Relaxed structures from a DFT study of SiH3SiH adsorbed on Co/Si-terminated CoSi(100)

They can include metastable forms and reference structures, such as a clean host or a free molecule. Learned potentials proposed many of the starting structures, and made any amorphous part.

A slab (Co48H4Si50), relaxed in rev-vdW-DF2 with the first 48 atoms held:
102
Lattice="12.4992 0 0 -3.1248 9.3744 0 0 0 25" pbc="T T F"
Co 0 2.219 6
Co 6.25 2.219 6
Co 3.125 5.344 6
Co 9.374 5.344 6
Co 0 8.469 6
Co 6.25 8.469 6
Si 0.983 0 6.055
Si 7.232 0 6.055
Si 4.107 3.125 6.055
Si 10.357 3.125 6.055
Si 0.983 6.25 6.055
Si 7.232 6.25 6.055
Si 4.687 0.58 6.874
Si 10.937 0.58 6.874
Co 2.468 1.562 6.929
Co 8.718 1.562 6.929
Si 1.562 3.704 6.874
Si 7.812 3.704 6.874
Co -0.657 4.687 6.929
Co 5.593 4.687 6.929
Si -1.562 6.829 6.874
Si 4.687 6.829 6.874
Co 2.468 7.812 6.929
Co 8.718 7.812 6.929
Co 4.687 2.468 8.21
Co 10.937 2.468 8.21
Co 1.562 5.593 8.21
Co 7.812 5.593 8.21
Co -1.562 8.718 8.21
Co 4.687 8.718 8.21
Si 0.58 1.562 8.264
Si 6.829 1.562 8.264
Si 3.704 4.687 8.264
Si 9.954 4.687 8.264
Si 0.58 7.812 8.264
Si 6.829 7.812 8.264
Co 5.344 0 9.139
Co 11.594 0 9.139
Si 3.125 0.983 9.084
Si 9.374 0.983 9.084
Co 2.219 3.125 9.139
Co 8.469 3.125 9.139
Si 0 4.107 9.084
Si 6.25 4.107 9.084
Co -0.906 6.25 9.139
Co 5.344 6.25 9.139
Si 3.125 7.232 9.084
Si 9.374 7.232 9.084
Co 0.012 2.208 10.426
Co 6.257 2.218 10.413
Co 3.134 5.341 10.428
Co 9.391 5.343 10.419
Co 0.008 8.467 10.419
Co 6.263 8.477 10.431
Si 7.234 0.003 10.49
Si 4.103 3.124 10.484
Si 10.356 3.123 10.499
Si 0.981 6.251 10.498
Si 7.238 6.252 10.486
Si -2.137 9.37 10.503
Si 4.697 0.564 11.306
Si 10.954 0.561 11.306
Co 2.494 1.526 11.33
Si 1.565 3.68 11.307
Si 7.83 3.71 11.299
Co -0.646 4.654 11.309
Co 5.601 4.67 11.289
Si -1.548 6.816 11.303
Si 4.688 6.813 11.305
Co 2.481 7.798 11.326
Co 8.75 7.777 11.312
Co 8.72 1.56 11.359
Co 4.722 2.501 12.6
Co 10.977 2.466 12.609
Co 1.594 5.593 12.606
Co 7.854 5.597 12.599
Co -1.491 8.732 12.626
Co 4.765 8.715 12.621
Si 6.821 1.613 12.741
Si 3.726 4.666 12.839
Si 6.882 7.762 12.828
Si 0.607 1.534 12.857
Si 9.985 4.653 12.889
Si 0.639 7.806 12.893
Co 2.214 3.054 13.419
Si 6.302 4.101 13.443
Co -0.905 6.194 13.396
Co 5.313 6.207 13.431
Co 8.471 9.298 13.406
Si 3.266 0.936 13.503
Si 9.469 0.891 13.504
Co 8.457 3.052 13.525
Si 0.082 4.057 13.469
Si 3.167 7.155 13.478
Si 9.488 7.176 13.469
Co 2.307 9.325 13.465
H 8.736 3.567 14.948
Si 4.172 9.213 14.855
Si 7.959 2.074 15.551
H 4.65 8.191 15.863
H 6.747 2.674 16.209
H 8.995 1.908 16.623

A slab (Co48H4Si50), relaxed in rev-vdW-DF2 with the first 48 atoms held:
102
Lattice="12.4992 0 0 -3.1248 9.3744 0 0 0 25" pbc="T T F"
Co 0 2.219 6
Co 6.25 2.219 6
Co 3.125 5.344 6
Co 9.374 5.344 6
Co 0 8.469 6
Co 6.25 8.469 6
Si 0.983 0 6.055
Si 7.232 0 6.055
Si 4.107 3.125 6.055
Si 10.357 3.125 6.055
Si 0.983 6.25 6.055
Si 7.232 6.25 6.055
Si 4.687 0.58 6.874
Si 10.937 0.58 6.874
Co 2.468 1.562 6.929
Co 8.718 1.562 6.929
Si 1.562 3.704 6.874
Si 7.812 3.704 6.874
Co -0.657 4.687 6.929
Co 5.593 4.687 6.929
Si -1.562 6.829 6.874
Si 4.687 6.829 6.874
Co 2.468 7.812 6.929
Co 8.718 7.812 6.929
Co 4.687 2.468 8.21
Co 10.937 2.468 8.21
Co 1.562 5.593 8.21
Co 7.812 5.593 8.21
Co -1.562 8.718 8.21
Co 4.687 8.718 8.21
Si 0.58 1.562 8.264
Si 6.829 1.562 8.264
Si 3.704 4.687 8.264
Si 9.954 4.687 8.264
Si 0.58 7.812 8.264
Si 6.829 7.812 8.264
Co 5.344 0 9.139
Co 11.594 0 9.139
Si 3.125 0.983 9.084
Si 9.374 0.983 9.084
Co 2.219 3.125 9.139
Co 8.469 3.125 9.139
Si 0 4.107 9.084
Si 6.25 4.107 9.084
Co -0.906 6.25 9.139
Co 5.344 6.25 9.139
Si 3.125 7.232 9.084
Si 9.374 7.232 9.084
Co 0.017 2.22 10.423
Co 6.261 2.22 10.417
Co 3.147 5.336 10.429
Co 9.384 5.341 10.419
Co 0.01 8.465 10.421
Co 6.255 8.475 10.43
Si 7.23 0.009 10.503
Si 4.112 3.12 10.499
Si 10.365 3.118 10.483
Si 0.99 6.256 10.487
Si 7.232 6.258 10.481
Si -2.143 9.37 10.495
Si 4.695 0.56 11.303
Si 10.931 0.57 11.313
Co 2.487 1.522 11.315
Co 8.716 1.566 11.336
Si 1.586 3.682 11.3
Si 7.819 3.7 11.299
Co -0.623 4.681 11.318
Co 5.624 4.664 11.319
Si -1.551 6.818 11.32
Si 4.692 6.822 11.308
Co 2.483 7.783 11.306
Co 8.723 7.792 11.314
Co 4.735 2.469 12.613
Co 10.985 2.474 12.6
Co 1.616 5.6 12.594
Co 7.87 5.607 12.629
Co -1.534 8.706 12.608
Co 4.729 8.743 12.621
Si 10.036 4.636 12.728
Si 0.613 1.523 12.847
Si 6.841 7.824 12.828
Si 6.886 1.548 12.912
Si 3.73 4.667 12.856
Si 0.599 7.773 12.884
Co 2.224 3.052 13.401
Co 5.35 6.185 13.412
Co 2.211 9.314 13.398
Co 8.438 9.335 13.428
Si 3.221 0.912 13.471
Si 9.447 0.999 13.521
Co 8.473 3.162 13.476
Si 0.121 4.027 13.464
Si 6.299 4.025 13.457
Co -0.88 6.112 13.522
Si 3.216 7.192 13.467
Si 9.408 7.205 13.5
Si 8.37 5.031 14.865
H -0.425 6.5 14.936
Si -1.875 5.645 15.553
H 7.31 5.395 15.881
H -1.306 4.465 16.291
H -2.022 6.735 16.576

A slab (Co48H4Si50), relaxed in rev-vdW-DF2 with the first 48 atoms held:
102
Lattice="12.4992 0 0 -3.1248 9.3744 0 0 0 25" pbc="T T F"
Co 0 2.219 6
Co 6.25 2.219 6
Co 3.125 5.344 6
Co 9.374 5.344 6
Co 0 8.469 6
Co 6.25 8.469 6
Si 0.983 0 6.055
Si 7.232 0 6.055
Si 4.107 3.125 6.055
Si 10.357 3.125 6.055
Si 0.983 6.25 6.055
Si 7.232 6.25 6.055
Si 4.687 0.58 6.874
Si 10.937 0.58 6.874
Co 2.468 1.562 6.929
Co 8.718 1.562 6.929
Si 1.562 3.704 6.874
Si 7.812 3.704 6.874
Co -0.657 4.687 6.929
Co 5.593 4.687 6.929
Si -1.562 6.829 6.874
Si 4.687 6.829 6.874
Co 2.468 7.812 6.929
Co 8.718 7.812 6.929
Co 4.687 2.468 8.21
Co 10.937 2.468 8.21
Co 1.562 5.593 8.21
Co 7.812 5.593 8.21
Co -1.562 8.718 8.21
Co 4.687 8.718 8.21
Si 0.58 1.562 8.264
Si 6.829 1.562 8.264
Si 3.704 4.687 8.264
Si 9.954 4.687 8.264
Si 0.58 7.812 8.264
Si 6.829 7.812 8.264
Co 5.344 0 9.139
Co 11.594 0 9.139
Si 3.125 0.983 9.084
Si 9.374 0.983 9.084
Co 2.219 3.125 9.139
Co 8.469 3.125 9.139
Si 0 4.107 9.084
Si 6.25 4.107 9.084
Co -0.906 6.25 9.139
Co 5.344 6.25 9.139
Si 3.125 7.232 9.084
Si 9.374 7.232 9.084
Co 0.026 2.219 10.411
Co 6.26 2.223 10.426
Co 3.132 5.335 10.43
Co 9.387 5.361 10.422
Co 0.018 8.469 10.423
Co 6.252 8.454 10.42
Si 0.992 0.009 10.489
Si 7.225 0 10.499
Si 4.11 3.123 10.505
Si 10.362 3.137 10.461
Si 0.982 6.242 10.504
Si 7.232 6.253 10.492
Si 10.943 0.54 11.277
Si 4.7 0.575 11.307
Co 2.5 1.54 11.311
Co 8.705 1.562 11.314
Si 1.558 3.688 11.322
Si 7.833 3.696 11.321
Co -0.64 4.66 11.334
Co 5.62 4.652 11.324
Si -1.536 6.844 11.29
Si 4.69 6.804 11.305
Co 2.48 7.78 11.317
Co 8.719 7.82 11.348
Co 10.991 2.39 12.51
Co 4.766 2.498 12.638
Co 1.589 5.599 12.627
Co 7.848 5.62 12.614
Co 4.722 8.715 12.615
Co -1.516 8.759 12.607
Si 9.976 4.727 12.733
Si 0.614 1.538 12.842
Si 3.717 4.665 12.845
Si 6.85 7.767 12.848
Si 6.894 1.567 12.91
Si 0.61 7.805 12.881
Si 9.41 0.881 13.407
Co 2.198 3.065 13.423
Co -0.937 6.231 13.39
Co 5.335 6.174 13.419
Co 2.226 9.332 13.396
Si 3.233 0.956 13.474
Co 8.624 3.06 13.535
Si 6.39 4.067 13.489
Si 3.205 7.174 13.47
Si 9.478 7.193 13.459
Si 0.038 4.068 13.593
Co 8.444 9.313 13.584
Si 10.618 2.916 14.753
H 8.634 8.656 14.975
H 8.92 3.353 15.078
Si 11.374 0.874 15.708
H 0.165 1.107 16.435
H 10.391 0.314 16.691

A slab (Co48H4Si50), relaxed in rev-vdW-DF2 with the first 48 atoms held:
102
Lattice="12.4992 0 0 -3.1248 9.3744 0 0 0 25" pbc="T T F"
Co 0 2.219 6
Co 6.25 2.219 6
Co 3.125 5.344 6
Co 9.374 5.344 6
Co 0 8.469 6
Co 6.25 8.469 6
Si 0.983 0 6.055
Si 7.232 0 6.055
Si 4.107 3.125 6.055
Si 10.357 3.125 6.055
Si 0.983 6.25 6.055
Si 7.232 6.25 6.055
Si 4.687 0.58 6.874
Si 10.937 0.58 6.874
Co 2.468 1.562 6.929
Co 8.718 1.562 6.929
Si 1.562 3.704 6.874
Si 7.812 3.704 6.874
Co -0.657 4.687 6.929
Co 5.593 4.687 6.929
Si -1.562 6.829 6.874
Si 4.687 6.829 6.874
Co 2.468 7.812 6.929
Co 8.718 7.812 6.929
Co 4.687 2.468 8.21
Co 10.937 2.468 8.21
Co 1.562 5.593 8.21
Co 7.812 5.593 8.21
Co -1.562 8.718 8.21
Co 4.687 8.718 8.21
Si 0.58 1.562 8.264
Si 6.829 1.562 8.264
Si 3.704 4.687 8.264
Si 9.954 4.687 8.264
Si 0.58 7.812 8.264
Si 6.829 7.812 8.264
Co 5.344 0 9.139
Co 11.594 0 9.139
Si 3.125 0.983 9.084
Si 9.374 0.983 9.084
Co 2.219 3.125 9.139
Co 8.469 3.125 9.139
Si 0 4.107 9.084
Si 6.25 4.107 9.084
Co -0.906 6.25 9.139
Co 5.344 6.25 9.139
Si 3.125 7.232 9.084
Si 9.374 7.232 9.084
Co 0.013 2.212 10.421
Co 6.256 2.219 10.418
Co 9.389 5.337 10.425
Co 3.137 5.35 10.428
Co 0.01 8.464 10.421
Co 6.269 8.477 10.429
Si 7.235 0.006 10.485
Si 4.104 3.132 10.482
Si 10.356 3.13 10.494
Si 7.239 6.249 10.488
Si 0.982 6.253 10.503
Si -2.136 9.368 10.495
Si 4.692 0.575 11.298
Si 10.965 0.568 11.29
Co 2.485 1.536 11.305
Si 1.564 3.69 11.305
Si 7.824 3.705 11.315
Co -0.642 4.658 11.309
Co 5.603 4.678 11.299
Si -1.551 6.813 11.306
Si 4.697 6.811 11.308
Co 2.475 7.804 11.347
Co 8.751 7.776 11.306
Co 8.712 1.571 11.355
Co 4.716 2.505 12.599
Co 10.985 2.479 12.599
Co 1.6 5.596 12.618
Co 7.844 5.585 12.608
Co -1.499 8.736 12.621
Co 4.766 8.717 12.598
Si 0.611 1.548 12.849
Si 6.82 1.603 12.769
Si 6.896 7.765 12.834
Si 9.975 4.641 12.884
Si 3.743 4.663 12.864
Si 0.616 7.791 12.882
Si 9.515 0.883 13.439
Co 2.215 3.06 13.415
Co -0.923 6.187 13.408
Co 8.486 9.307 13.391
Si 3.222 0.947 13.455
Si 0.085 4.058 13.474
Si 6.287 4.104 13.477
Co 5.323 6.226 13.456
Si 3.194 7.12 13.478
Si 9.475 7.176 13.471
Co 2.268 9.325 13.477
Co 8.468 3.01 13.586
Si 4.114 9.171 14.775
H 5.438 0.174 15.008
H 8.742 3.531 15.023
Si 8.122 1.976 15.597
H 6.935 2.437 16.393
H 9.233 1.703 16.561

A slab (Co48H4Si50), relaxed in rev-vdW-DF2 with the first 48 atoms held:
102
Lattice="12.4992 0 0 -3.1248 9.3744 0 0 0 25" pbc="T T F"
Co 0 2.219 6
Co 6.25 2.219 6
Co 3.125 5.344 6
Co 9.374 5.344 6
Co 0 8.469 6
Co 6.25 8.469 6
Si 0.983 0 6.055
Si 7.232 0 6.055
Si 4.107 3.125 6.055
Si 10.357 3.125 6.055
Si 0.983 6.25 6.055
Si 7.232 6.25 6.055
Si 4.687 0.58 6.874
Si 10.937 0.58 6.874
Co 2.468 1.562 6.929
Co 8.718 1.562 6.929
Si 1.562 3.704 6.874
Si 7.812 3.704 6.874
Co -0.657 4.687 6.929
Co 5.593 4.687 6.929
Si -1.562 6.829 6.874
Si 4.687 6.829 6.874
Co 2.468 7.812 6.929
Co 8.718 7.812 6.929
Co 4.687 2.468 8.21
Co 10.937 2.468 8.21
Co 1.562 5.593 8.21
Co 7.812 5.593 8.21
Co -1.562 8.718 8.21
Co 4.687 8.718 8.21
Si 0.58 1.562 8.264
Si 6.829 1.562 8.264
Si 3.704 4.687 8.264
Si 9.954 4.687 8.264
Si 0.58 7.812 8.264
Si 6.829 7.812 8.264
Co 5.344 0 9.139
Co 11.594 0 9.139
Si 3.125 0.983 9.084
Si 9.374 0.983 9.084
Co 2.219 3.125 9.139
Co 8.469 3.125 9.139
Si 0 4.107 9.084
Si 6.25 4.107 9.084
Co -0.906 6.25 9.139
Co 5.344 6.25 9.139
Si 3.125 7.232 9.084
Si 9.374 7.232 9.084
Co 0.013 2.236 10.429
Co 6.275 2.214 10.413
Co 3.107 5.324 10.422
Co 9.385 5.337 10.424
Co 0.004 8.47 10.431
Co 6.255 8.453 10.424
Si 0.979 0.014 10.489
Si 4.122 3.099 10.457
Si 10.359 3.131 10.504
Si 0.975 6.241 10.534
Si 7.236 6.244 10.494
Si 4.109 9.37 10.485
Si 4.689 0.575 11.29
Si 10.937 0.551 11.303
Co 8.738 1.526 11.309
Co 2.468 1.568 11.324
Si 1.564 3.73 11.322
Si 7.836 3.695 11.301
Co 5.642 4.673 11.291
Si -1.56 6.821 11.307
Si 4.68 6.814 11.317
Co 2.47 7.783 11.311
Co 8.719 7.775 11.308
Co -0.632 4.685 11.357
Co 4.74 2.475 12.576
Co 10.982 2.454 12.61
Si 3.758 4.604 12.569
Co 7.86 5.614 12.641
Co -1.545 8.743 12.596
Co 4.731 8.726 12.605
Si 6.868 1.549 12.84
Co 1.631 5.676 12.848
Si 0.573 7.876 12.794
Si 0.63 1.524 12.894
Si 9.993 4.666 12.89
Si 6.811 7.742 12.865
Co 5.307 0.006 13.409
Co 8.475 3.065 13.394
Si 9.463 7.189 13.448
Co 8.445 9.291 13.409
Si 9.463 0.922 13.472
Si 3.2 0.981 13.498
Co 2.272 3.127 13.457
Si 0.056 3.968 13.461
Si 6.361 4.035 13.468
Co 5.216 6.102 13.547
Co -0.872 6.181 13.514
Si 3.186 7.325 13.488
Si 2.916 4.838 14.871
H 4.502 5.489 14.94
H -1.1 6.444 15.014
Si 0.692 6.135 15.137
H 1.056 7.427 15.811
H 0.544 5.066 16.186
